Relaxed structures from a DFT study of the etch step (*Ge)(*GeH)2GeF + H2O(g) → (*Ge)(*GeH)GeF(OH) + *GeH2 (H2O breaking the Ge-Ge chain bond) on Ge(110), with one H on each top Ge atom

They can include metastable forms, forms that only their symmetry keeps from distorting, and reference structures, such as a clean host or a free molecule. Many lattices were held, and may come from another functional. Learned potentials proposed many of the starting structures, and made any amorphous part.

A slab (1 F, 60 Ge and 23 H atoms), relaxed in r2SCAN+rVV10 with the first 24 atoms held:
84
Lattice="11.9997 0 0 0 11.3135 0 0 0 27.5" pbc="T T F"
H 2 0.518 6
H 6 0.518 6
H 10 0.518 6
H 0 3.724 6
H 4 3.724 6
H 8 3.724 6
H 2 6.175 6
H 6 6.175 6
H 10 6.175 6
H 0 9.381 6
H 4 9.381 6
H 8 9.381 6
Ge 2 1.414 7.253
Ge 6 1.414 7.253
Ge 10 1.414 7.253
Ge 0 2.828 7.253
Ge 4 2.828 7.253
Ge 8 2.828 7.253
Ge 2 7.071 7.253
Ge 6 7.071 7.253
Ge 10 7.071 7.253
Ge 0 8.485 7.253
Ge 4 8.485 7.253
Ge 8 8.485 7.253
Ge 2.003 0.001 9.238
Ge 10.001 0.001 9.238
Ge 3.998 4.245 9.237
Ge 7.998 4.246 9.235
Ge 11.998 4.245 9.235
Ge 1.998 5.658 9.238
Ge 5.998 5.659 9.24
Ge 9.999 5.657 9.237
Ge 0.002 9.903 9.235
Ge 4.001 9.899 9.237
Ge 8.004 9.899 9.238
Ge 6.003 11.309 9.231
Ge 2.002 1.411 11.236
Ge 6.003 1.412 11.221
Ge 10.003 1.412 11.236
Ge 0.003 2.83 11.231
Ge 4.003 2.829 11.233
Ge 8.004 2.83 11.231
Ge 2.001 7.067 11.235
Ge 6.004 7.066 11.24
Ge 10.005 7.068 11.232
Ge 0.004 8.489 11.231
Ge 4.002 8.483 11.232
Ge 8.005 8.484 11.234
Ge 0.006 4.235 13.235
Ge 4.007 4.241 13.234
Ge 8.009 4.242 13.231
Ge 2.003 5.655 13.233
Ge 6.008 5.658 13.243
Ge 10.01 5.658 13.232
Ge 0.004 9.893 13.236
Ge 3.997 9.886 13.237
Ge 8.009 9.888 13.24
Ge 2.004 11.311 13.233
Ge 6.003 11.291 13.203
Ge 10.004 11.312 13.234
Ge 6.008 1.468 15.131
Ge 2.001 1.419 15.217
Ge 10.015 1.417 15.219
Ge 0.007 2.812 15.217
Ge 3.984 2.821 15.223
Ge 8.033 2.821 15.219
Ge 2.006 7.079 15.213
Ge 6.004 7.08 15.226
Ge 9.999 7.082 15.212
Ge 0.004 8.463 15.214
Ge 4.005 8.468 15.222
Ge 8.001 8.472 15.227
F 6.011 0.383 16.538
H 2.001 0.515 16.473
H 10.013 0.514 16.476
H 0.008 3.717 16.474
H 4.009 3.717 16.477
H 8.005 3.717 16.473
H 2 6.167 16.465
H 6.004 6.168 16.477
H 10.005 6.168 16.463
H 0.004 9.37 16.469
H 3.999 9.379 16.471
H 8.007 9.383 16.475

A slab (1 F, 60 Ge, 25 H and 1 O atoms), relaxed in r2SCAN+rVV10 with the first 24 atoms held:
87
Lattice="11.9997 0 0 0 11.3135 0 0 0 27.5" pbc="T T F"
H 2 0.518 6
H 6 0.518 6
H 10 0.518 6
H 0 3.724 6
H 4 3.724 6
H 8 3.724 6
H 2 6.175 6
H 6 6.175 6
H 10 6.175 6
H 0 9.381 6
H 4 9.381 6
H 8 9.381 6
Ge 2 1.414 7.253
Ge 6 1.414 7.253
Ge 10 1.414 7.253
Ge 0 2.828 7.253
Ge 4 2.828 7.253
Ge 8 2.828 7.253
Ge 2 7.071 7.253
Ge 6 7.071 7.253
Ge 10 7.071 7.253
Ge 0 8.485 7.253
Ge 4 8.485 7.253
Ge 8 8.485 7.253
Ge 2 0 9.238
Ge 10.001 0 9.237
Ge 0.001 4.244 9.236
Ge 4.002 4.246 9.236
Ge 8.001 4.247 9.236
Ge 2.001 5.658 9.239
Ge 6.002 5.659 9.239
Ge 10.002 5.658 9.239
Ge 0 9.9 9.237
Ge 3.999 9.898 9.238
Ge 8.003 9.899 9.237
Ge 6 11.307 9.229
Ge 1.999 1.413 11.235
Ge 6.003 1.414 11.216
Ge 10.002 1.412 11.232
Ge 0 2.831 11.233
Ge 4 2.829 11.231
Ge 8.003 2.831 11.232
Ge 1.999 7.069 11.236
Ge 6.005 7.065 11.241
Ge 10.004 7.063 11.241
Ge -0.001 8.489 11.236
Ge 4.003 8.482 11.236
Ge 8.006 8.481 11.231
Ge 10.002 0.009 13.234
Ge 0.001 4.236 13.236
Ge 4.001 4.248 13.227
Ge 9.997 5.647 13.241
Ge 1.996 5.659 13.234
Ge 6.012 5.652 13.243
Ge 3.997 9.89 13.238
Ge 8.015 9.889 13.234
Ge 11.998 9.897 13.24
Ge 2.002 11.312 13.231
Ge 6.007 11.289 13.196
Ge 8 4.215 13.252
Ge 5.996 1.478 15.114
Ge 2 1.418 15.217
Ge 10.014 1.42 15.23
Ge 0.007 2.811 15.217
Ge 3.976 2.83 15.215
Ge 2.003 7.082 15.215
Ge 6 7.085 15.222
Ge 9.998 7.077 15.219
Ge -0.001 8.464 15.217
Ge 4.001 8.473 15.224
Ge 8.001 8.472 15.219
Ge 8.027 2.814 15.27
F 5.926 0.353 16.521
H 2.008 0.518 16.475
H 10.056 0.481 16.459
H 0.009 3.713 16.477
H 4.011 3.716 16.475
H 7.979 3.755 16.481
H 1.999 6.17 16.467
H 6.006 6.175 16.476
H 9.999 6.173 16.478
H 0 9.37 16.474
H 3.992 9.382 16.474
H 8.009 9.386 16.469
H 7.166 0.859 17.809
O 7.879 1.407 18.172
H 8.555 0.781 18.448

A slab (1 F, 60 Ge, 25 H and 1 O atoms), relaxed in r2SCAN+rVV10 with the first 24 atoms held:
87
Lattice="11.9997 0 0 0 11.3135 0 0 0 27.5" pbc="T T F"
H 2 0.518 6
H 6 0.518 6
H 10 0.518 6
H 0 3.724 6
H 4 3.724 6
H 8 3.724 6
H 2 6.175 6
H 6 6.175 6
H 10 6.175 6
H 0 9.381 6
H 4 9.381 6
H 8 9.381 6
Ge 2 1.414 7.253
Ge 6 1.414 7.253
Ge 10 1.414 7.253
Ge 0 2.828 7.253
Ge 4 2.828 7.253
Ge 8 2.828 7.253
Ge 2 7.071 7.253
Ge 6 7.071 7.253
Ge 10 7.071 7.253
Ge 0 8.485 7.253
Ge 4 8.485 7.253
Ge 8 8.485 7.253
Ge 2.001 0.001 9.238
Ge 10.002 0 9.238
Ge 3.996 4.245 9.239
Ge 7.997 4.245 9.235
Ge 11.997 4.244 9.236
Ge 1.996 5.658 9.239
Ge 5.996 5.657 9.239
Ge 9.998 5.657 9.238
Ge 0.003 9.9 9.237
Ge 3.999 9.899 9.237
Ge 8.003 9.898 9.239
Ge 6.002 11.308 9.229
Ge 1.999 1.411 11.235
Ge 5.998 1.416 11.216
Ge 10 1.412 11.235
Ge 0 2.831 11.232
Ge 3.997 2.832 11.238
Ge 8 2.83 11.23
Ge 2 7.064 11.239
Ge 5.997 7.064 11.24
Ge 10.001 7.067 11.234
Ge 0.001 8.485 11.234
Ge 3.998 8.484 11.234
Ge 7.999 8.482 11.235
Ge 1.997 0.005 13.235
Ge 0.002 4.235 13.237
Ge 8.001 4.248 13.226
Ge 2.001 5.654 13.243
Ge 5.993 5.655 13.246
Ge 10.007 5.659 13.235
Ge 0.001 9.895 13.235
Ge 3.989 9.891 13.236
Ge 8.004 9.891 13.238
Ge 5.997 11.293 13.196
Ge 9.999 11.311 13.232
Ge 3.998 4.224 13.255
Ge 6.003 1.481 15.115
Ge 1.98 1.397 15.239
Ge 10.005 1.418 15.216
Ge 0 2.808 15.217
Ge 8.027 2.827 15.213
Ge 2.002 7.085 15.221
Ge 6 7.089 15.223
Ge 9.997 7.085 15.214
Ge -0.001 8.47 15.216
Ge 4 8.478 15.225
Ge 7.999 8.476 15.224
Ge 3.959 2.806 15.263
F 6.077 0.342 16.514
H 1.954 0.475 16.474
H 9.995 0.515 16.473
H 3.999 3.722 16.496
H 7.991 3.719 16.469
H 11.992 3.716 16.472
H 2 6.178 16.477
H 5.998 6.182 16.479
H 10.002 6.173 16.467
H 3.995 9.396 16.471
H 8.008 9.385 16.475
H 11.996 9.378 16.47
H 4.782 0.646 17.744
O 4.012 1.009 18.208
H 4.256 0.99 19.137

A slab (1 F, 60 Ge, 25 H and 1 O atoms), relaxed in r2SCAN+rVV10 with the first 24 atoms held:
87
Lattice="11.9997 0 0 0 11.3135 0 0 0 27.5" pbc="T T F"
H 2 0.518 6
H 6 0.518 6
H 10 0.518 6
H 0 3.724 6
H 4 3.724 6
H 8 3.724 6
H 2 6.175 6
H 6 6.175 6
H 10 6.175 6
H 0 9.381 6
H 4 9.381 6
H 8 9.381 6
Ge 2 1.414 7.253
Ge 6 1.414 7.253
Ge 10 1.414 7.253
Ge 0 2.828 7.253
Ge 4 2.828 7.253
Ge 8 2.828 7.253
Ge 2 7.071 7.253
Ge 6 7.071 7.253
Ge 10 7.071 7.253
Ge 0 8.485 7.253
Ge 4 8.485 7.253
Ge 8 8.485 7.253
Ge 2 0.001 9.239
Ge 10.001 0.001 9.239
Ge 3.997 4.244 9.237
Ge 7.997 4.245 9.235
Ge 11.997 4.244 9.237
Ge 1.997 5.657 9.238
Ge 5.997 5.657 9.239
Ge 9.998 5.657 9.237
Ge 0 9.902 9.237
Ge 3.998 9.899 9.237
Ge 8.003 9.9 9.238
Ge 6 11.308 9.23
Ge 2 1.41 11.238
Ge 6.002 1.412 11.219
Ge 10.002 1.409 11.238
Ge 0.001 2.83 11.234
Ge 4.001 2.829 11.233
Ge 8.002 2.829 11.229
Ge 1.997 7.069 11.234
Ge 6 7.068 11.238
Ge 10 7.067 11.233
Ge 3.998 8.485 11.234
Ge 8.001 8.486 11.235
Ge 11.998 8.49 11.235
Ge 10 0.002 13.242
Ge 0.002 4.239 13.236
Ge 4.001 4.244 13.229
Ge 8.001 4.238 13.229
Ge 1.999 5.661 13.235
Ge 6.004 5.66 13.241
Ge 10.002 5.656 13.231
Ge 3.994 9.89 13.24
Ge 8.009 9.888 13.242
Ge 11.997 9.892 13.243
Ge 1.999 11.31 13.237
Ge 6.002 11.292 13.204
Ge 6.006 1.491 15.116
Ge 1.995 1.423 15.219
Ge 10.005 1.425 15.225
Ge 0.001 2.818 15.221
Ge 3.977 2.83 15.223
Ge 8.031 2.839 15.232
Ge 2.006 7.082 15.219
Ge 6.001 7.085 15.223
Ge 9.995 7.075 15.216
Ge 4.003 8.474 15.227
Ge 8.001 8.471 15.228
Ge 11.997 8.458 15.22
F 6.007 0.359 16.518
H 2 0.519 16.476
H 9.998 0.523 16.483
H 0.006 3.724 16.477
H 4.002 3.731 16.469
H 8.003 3.742 16.472
H 2.004 6.167 16.471
H 6 6.17 16.472
H 10.001 6.16 16.466
H 3.997 9.386 16.476
H 8.01 9.382 16.478
H 11.995 9.366 16.475
H 6.144 1.505 17.999
O 6.261 2.405 18.338
H 5.768 2.429 19.162

A slab (1 F, 60 Ge, 25 H and 1 O atoms), relaxed in r2SCAN+rVV10 with the first 24 atoms held:
87
Lattice="11.9997 0 0 0 11.3135 0 0 0 27.5" pbc="T T F"
H 2 0.518 6
H 6 0.518 6
H 10 0.518 6
H 0 3.724 6
H 4 3.724 6
H 8 3.724 6
H 2 6.175 6
H 6 6.175 6
H 10 6.175 6
H 0 9.381 6
H 4 9.381 6
H 8 9.381 6
Ge 2 1.414 7.253
Ge 6 1.414 7.253
Ge 10 1.414 7.253
Ge 0 2.828 7.253
Ge 4 2.828 7.253
Ge 8 2.828 7.253
Ge 2 7.071 7.253
Ge 6 7.071 7.253
Ge 10 7.071 7.253
Ge 0 8.485 7.253
Ge 4 8.485 7.253
Ge 8 8.485 7.253
Ge 2.001 0.002 9.238
Ge 10.001 0 9.239
Ge 3.998 4.246 9.237
Ge 7.998 4.246 9.235
Ge 11.998 4.245 9.236
Ge 1.998 5.658 9.239
Ge 5.998 5.659 9.239
Ge 9.999 5.659 9.238
Ge 0.002 9.901 9.236
Ge 3.998 9.899 9.237
Ge 8.002 9.898 9.238
Ge 6 11.308 9.23
Ge 2 1.413 11.234
Ge 5.998 1.414 11.218
Ge 10 1.412 11.235
Ge 0 2.831 11.232
Ge 3.999 2.832 11.235
Ge 8 2.83 11.229
Ge 2.001 7.064 11.239
Ge 5.996 7.065 11.241
Ge 10.002 7.07 11.234
Ge 0.003 8.488 11.233
Ge 3.998 8.486 11.235
Ge 7.999 8.484 11.236
Ge 1.997 0.01 13.237
Ge 10 0 13.234
Ge 0.001 4.237 13.236
Ge 8.001 4.249 13.223
Ge 2.004 5.65 13.238
Ge 5.992 5.654 13.245
Ge 10.006 5.66 13.232
Ge 0.002 9.897 13.235
Ge 3.989 9.895 13.238
Ge 8.006 9.891 13.24
Ge 5.998 11.294 13.202
Ge 4 4.219 13.254
Ge 6.005 1.486 15.121
Ge 1.983 1.412 15.235
Ge 10.005 1.421 15.218
Ge 8.029 2.832 15.211
Ge 11.997 2.815 15.219
Ge 2.003 7.081 15.216
Ge 5.999 7.087 15.223
Ge 9.997 7.082 15.214
Ge 0 8.464 15.21
Ge 3.999 8.476 15.222
Ge 8 8.473 15.226
Ge 3.964 2.815 15.269
F 6.081 0.358 16.526
H 1.948 0.481 16.465
H 9.994 0.519 16.475
H 4.001 3.745 16.489
H 8.001 3.732 16.462
H 11.993 3.721 16.475
H 2.001 6.177 16.473
H 5.993 6.179 16.478
H 10.005 6.17 16.467
H -0.001 9.369 16.467
H 3.992 9.39 16.471
H 8.006 9.382 16.476
H 4.851 0.839 17.798
O 4.13 1.357 18.189
H 3.683 0.75 18.785

A slab (1 F, 60 Ge, 25 H and 1 O atoms), relaxed in r2SCAN+rVV10 with the first 24 atoms held:
87
Lattice="11.9997 0 0 0 11.3135 0 0 0 27.5" pbc="T T F"
H 2 0.518 6
H 6 0.518 6
H 10 0.518 6
H 0 3.724 6
H 4 3.724 6
H 8 3.724 6
H 2 6.175 6
H 6 6.175 6
H 10 6.175 6
H 0 9.381 6
H 4 9.381 6
H 8 9.381 6
Ge 2 1.414 7.253
Ge 6 1.414 7.253
Ge 10 1.414 7.253
Ge 0 2.828 7.253
Ge 4 2.828 7.253
Ge 8 2.828 7.253
Ge 2 7.071 7.253
Ge 6 7.071 7.253
Ge 10 7.071 7.253
Ge 0 8.485 7.253
Ge 4 8.485 7.253
Ge 8 8.485 7.253
Ge 2.001 0 9.238
Ge 10 0 9.238
Ge 3.997 4.245 9.236
Ge 7.999 4.245 9.236
Ge 11.998 4.244 9.236
Ge 1.997 5.658 9.237
Ge 5.998 5.656 9.238
Ge 9.999 5.658 9.238
Ge 0 9.902 9.236
Ge 4 9.898 9.238
Ge 8.002 9.898 9.238
Ge 6.002 11.309 9.229
Ge 2.001 1.411 11.235
Ge 6.001 1.415 11.217
Ge 10 1.41 11.234
Ge 0 2.829 11.231
Ge 3.999 2.83 11.231
Ge 8.002 2.831 11.231
Ge 1.999 7.069 11.233
Ge 6 7.062 11.239
Ge 10.002 7.067 11.235
Ge 0 8.488 11.233
Ge 4.001 8.483 11.235
Ge 8.001 8.483 11.234
Ge 0.002 4.236 13.234
Ge 4.001 4.239 13.234
Ge 8.003 4.238 13.234
Ge 1.999 5.657 13.232
Ge 6.002 5.657 13.244
Ge 10.004 5.658 13.234
Ge 0.001 9.893 13.238
Ge 3.995 9.888 13.24
Ge 8.008 9.889 13.237
Ge 2.001 11.312 13.233
Ge 6.001 11.292 13.197
Ge 10.002 11.312 13.233
Ge 6.003 1.485 15.112
Ge 1.998 1.416 15.22
Ge 10.01 1.417 15.219
Ge 0.004 2.81 15.215
Ge 3.974 2.829 15.231
Ge 8.031 2.827 15.23
Ge 2.006 7.079 15.215
Ge 6.002 7.085 15.225
Ge 9.997 7.081 15.218
Ge 0.002 8.462 15.215
Ge 4.002 8.473 15.227
Ge 8 8.474 15.226
F 6.002 0.355 16.516
H 1.992 0.509 16.474
H 10.011 0.509 16.474
H 0.003 3.713 16.472
H 4.001 3.729 16.475
H 8.004 3.729 16.475
H 2.001 6.166 16.467
H 6.002 6.17 16.475
H 10.004 6.168 16.47
H 0.004 9.37 16.47
H 3.992 9.384 16.477
H 8.007 9.387 16.475
H 5.966 1.483 18
O 5.954 2.378 18.372
H 6.001 2.257 19.324

A slab (1 F, 60 Ge, 25 H and 1 O atoms), relaxed in r2SCAN+rVV10 with the first 24 atoms held:
87
Lattice="11.9997 0 0 0 11.3135 0 0 0 27.5" pbc="T T F"
H 2 0.518 6
H 6 0.518 6
H 10 0.518 6
H 0 3.724 6
H 4 3.724 6
H 8 3.724 6
H 2 6.175 6
H 6 6.175 6
H 10 6.175 6
H 0 9.381 6
H 4 9.381 6
H 8 9.381 6
Ge 2 1.414 7.253
Ge 6 1.414 7.253
Ge 10 1.414 7.253
Ge 0 2.828 7.253
Ge 4 2.828 7.253
Ge 8 2.828 7.253
Ge 2 7.071 7.253
Ge 6 7.071 7.253
Ge 10 7.071 7.253
Ge 0 8.485 7.253
Ge 4 8.485 7.253
Ge 8 8.485 7.253
Ge 2.01 0.006 9.237
Ge 4.001 4.234 9.247
Ge 7.991 4.24 9.233
Ge 11.995 4.238 9.232
Ge 1.997 5.648 9.231
Ge 5.993 5.658 9.239
Ge 9.997 5.657 9.234
Ge 0.015 9.913 9.226
Ge 4.002 9.9 9.247
Ge 7.994 9.904 9.234
Ge 10 11.304 9.231
Ge 6.002 0.007 9.257
Ge 9.997 1.392 11.229
Ge 3.998 2.808 11.246
Ge 8.008 2.819 11.225
Ge 11.995 2.807 11.216
Ge 1.998 7.057 11.222
Ge 5.985 7.079 11.229
Ge 10.023 7.133 11.18
Ge 0.024 8.519 11.223
Ge 3.982 8.488 11.25
Ge 7.99 8.496 11.23
Ge 2 1.39 11.254
Ge 5.997 1.399 11.291
Ge 8.096 4.36 13.112
Ge 4.034 4.21 13.244
Ge 11.99 4.238 13.183
Ge 2.009 5.604 13.191
Ge 6.025 5.649 13.207
Ge 10.07 5.749 13.156
Ge 9.979 11.306 13.242
Ge 3.963 9.833 13.302
Ge 7.996 9.871 13.258
Ge 11.995 9.897 13.251
Ge 5.974 11.246 13.284
Ge 1.994 11.312 13.28
H 6.763 2.523 14.981
Ge 8.197 3.083 15.139
Ge 9.958 1.443 15.204
Ge 1.911 1.458 15.243
Ge 11.937 2.847 15.176
Ge 1.967 6.977 15.178
Ge 6.007 7.023 15.21
Ge 10.014 7.076 15.2
Ge 0.021 8.44 15.21
Ge 7.994 8.43 15.226
Ge 3.9 2.854 15.281
Ge 3.964 8.336 15.254
Ge 5.557 1.06 15.444
F 4.445 11.189 16.22
H 11.923 3.766 16.422
H 8.155 3.943 16.408
H 1.908 6.058 16.423
H 6.047 6.086 16.443
H 10.029 6.109 16.409
H 1.837 0.587 16.514
H 9.908 0.609 16.501
H 3.923 3.776 16.514
H 0.065 9.331 16.476
H 7.993 9.337 16.481
H 3.894 9.064 16.604
O 6.79 0.922 16.745
H 6.469 0.258 17.368

A slab (1 F, 60 Ge, 25 H and 1 O atoms), relaxed in r2SCAN+rVV10 with the first 24 atoms held:
87
Lattice="11.9997 0 0 0 11.3135 0 0 0 27.5" pbc="T T F"
H 2 0.518 6
H 6 0.518 6
H 10 0.518 6
H 0 3.724 6
H 4 3.724 6
H 8 3.724 6
H 2 6.175 6
H 6 6.175 6
H 10 6.175 6
H 0 9.381 6
H 4 9.381 6
H 8 9.381 6
Ge 2 1.414 7.253
Ge 6 1.414 7.253
Ge 10 1.414 7.253
Ge 0 2.828 7.253
Ge 4 2.828 7.253
Ge 8 2.828 7.253
Ge 2 7.071 7.253
Ge 6 7.071 7.253
Ge 10 7.071 7.253
Ge 0 8.485 7.253
Ge 4 8.485 7.253
Ge 8 8.485 7.253
Ge 2.009 0.005 9.238
Ge 4 4.236 9.247
Ge 7.993 4.242 9.235
Ge 11.998 4.238 9.233
Ge 1.998 5.652 9.234
Ge 5.994 5.659 9.237
Ge 10 5.656 9.235
Ge 0.014 9.908 9.228
Ge 3.999 9.897 9.247
Ge 7.995 9.904 9.233
Ge 10.002 11.301 9.23
Ge 5.999 0.002 9.252
Ge 10 1.391 11.226
Ge 3.997 2.811 11.245
Ge 8.007 2.808 11.22
Ge 11.996 2.808 11.217
Ge 1.999 7.058 11.229
Ge 5.985 7.079 11.225
Ge 10.02 7.12 11.191
Ge 0.02 8.516 11.23
Ge 7.993 8.491 11.225
Ge 2.001 1.391 11.255
Ge 5.995 1.398 11.278
Ge 3.983 8.49 11.254
Ge 8.058 4.324 13.123
Ge 4.031 4.213 13.245
Ge 11.981 4.24 13.184
Ge 2.002 5.605 13.199
Ge 6.018 5.651 13.202
Ge 10.044 5.728 13.169
Ge 0.005 9.914 13.247
Ge 9.976 11.305 13.236
Ge 2.008 0.008 13.284
Ge 3.974 9.834 13.309
Ge 8.004 9.856 13.256
Ge 5.996 11.245 13.263
Ge 9.961 1.459 15.186
Ge 11.951 2.851 15.174
Ge 8.274 3.203 15.237
Ge 1.973 6.988 15.182
Ge 6.022 7.016 15.207
Ge 10.029 7.088 15.197
Ge 8.004 8.431 15.233
Ge 0.031 8.457 15.198
Ge 1.928 1.468 15.252
Ge 3.932 2.866 15.292
Ge 3.983 8.33 15.261
Ge 5.513 0.99 15.45
H 6.85 2.818 15.682
F 4.252 11.192 16.029
H 8.733 4.207 16.304
H 11.901 3.768 16.421
H 1.899 6.073 16.429
H 6.064 6.069 16.433
H 10.073 6.158 16.431
H 1.809 0.613 16.528
H 9.904 0.611 16.484
H 3.96 3.798 16.517
H 0.063 9.341 16.469
H 7.992 9.341 16.481
H 3.938 9.045 16.617
H 7.459 0.964 16.74
O 6.583 0.57 16.816

A slab (1 F, 60 Ge, 25 H and 1 O atoms), relaxed in r2SCAN+rVV10 with the first 24 atoms held:
87
Lattice="11.9997 0 0 0 11.3135 0 0 0 27.5" pbc="T T F"
H 2 0.518 6
H 6 0.518 6
H 10 0.518 6
H 0 3.724 6
H 4 3.724 6
H 8 3.724 6
H 2 6.175 6
H 6 6.175 6
H 10 6.175 6
H 0 9.381 6
H 4 9.381 6
H 8 9.381 6
Ge 2 1.414 7.253
Ge 6 1.414 7.253
Ge 10 1.414 7.253
Ge 0 2.828 7.253
Ge 4 2.828 7.253
Ge 8 2.828 7.253
Ge 2 7.071 7.253
Ge 6 7.071 7.253
Ge 10 7.071 7.253
Ge 0 8.485 7.253
Ge 4 8.485 7.253
Ge 8 8.485 7.253
Ge 9.99 0.006 9.238
Ge 0 4.238 9.233
Ge 4.003 4.241 9.234
Ge 7.997 4.236 9.246
Ge 1.998 5.658 9.235
Ge 6.002 5.658 9.237
Ge 10 5.652 9.234
Ge 4.006 9.901 9.236
Ge 7.999 9.897 9.248
Ge 11.985 9.911 9.227
Ge 1.999 11.302 9.231
Ge 6 0.004 9.254
Ge 2.002 1.39 11.229
Ge 0.005 2.808 11.218
Ge 3.99 2.815 11.222
Ge 8.002 2.811 11.245
Ge 1.977 7.126 11.191
Ge 6.012 7.076 11.229
Ge 9.999 7.06 11.23
Ge 4.008 8.493 11.234
Ge 11.977 8.518 11.228
Ge 6.002 1.403 11.279
Ge 9.998 1.393 11.253
Ge 8.012 8.492 11.256
Ge 3.923 4.329 13.126
Ge 0.016 4.237 13.188
Ge 7.971 4.214 13.243
Ge 5.976 5.642 13.202
Ge 9.999 5.606 13.198
Ge 1.948 5.734 13.168
Ge 0.001 9.91 13.249
Ge 2.025 11.31 13.246
Ge 9.999 0.006 13.28
Ge 8.025 9.847 13.308
Ge 4.003 9.87 13.262
Ge 6.009 11.266 13.276
Ge 2.055 1.44 15.212
Ge 10.085 1.462 15.245
Ge 0.068 2.842 15.178
Ge 3.764 3.144 15.21
Ge 5.991 7.012 15.204
Ge 10.036 6.987 15.183
Ge 1.984 7.085 15.2
Ge 4.01 8.428 15.229
Ge 11.98 8.455 15.206
Ge 8.096 2.866 15.286
Ge 8.028 8.334 15.252
Ge 6.447 1.057 15.448
H 5.239 2.745 15.417
F 7.6 11.187 16.155
H 0.084 3.763 16.422
H 3.477 4.121 16.358
H 1.954 6.147 16.43
H 5.949 6.075 16.438
H 10.096 6.072 16.432
H 2.081 0.595 16.502
H 10.163 0.592 16.516
H 8.07 3.787 16.521
H 4.017 9.332 16.488
H 11.945 9.339 16.476
H 8.083 9.047 16.611
O 5.233 0.823 16.753
H 5.554 0.093 17.3
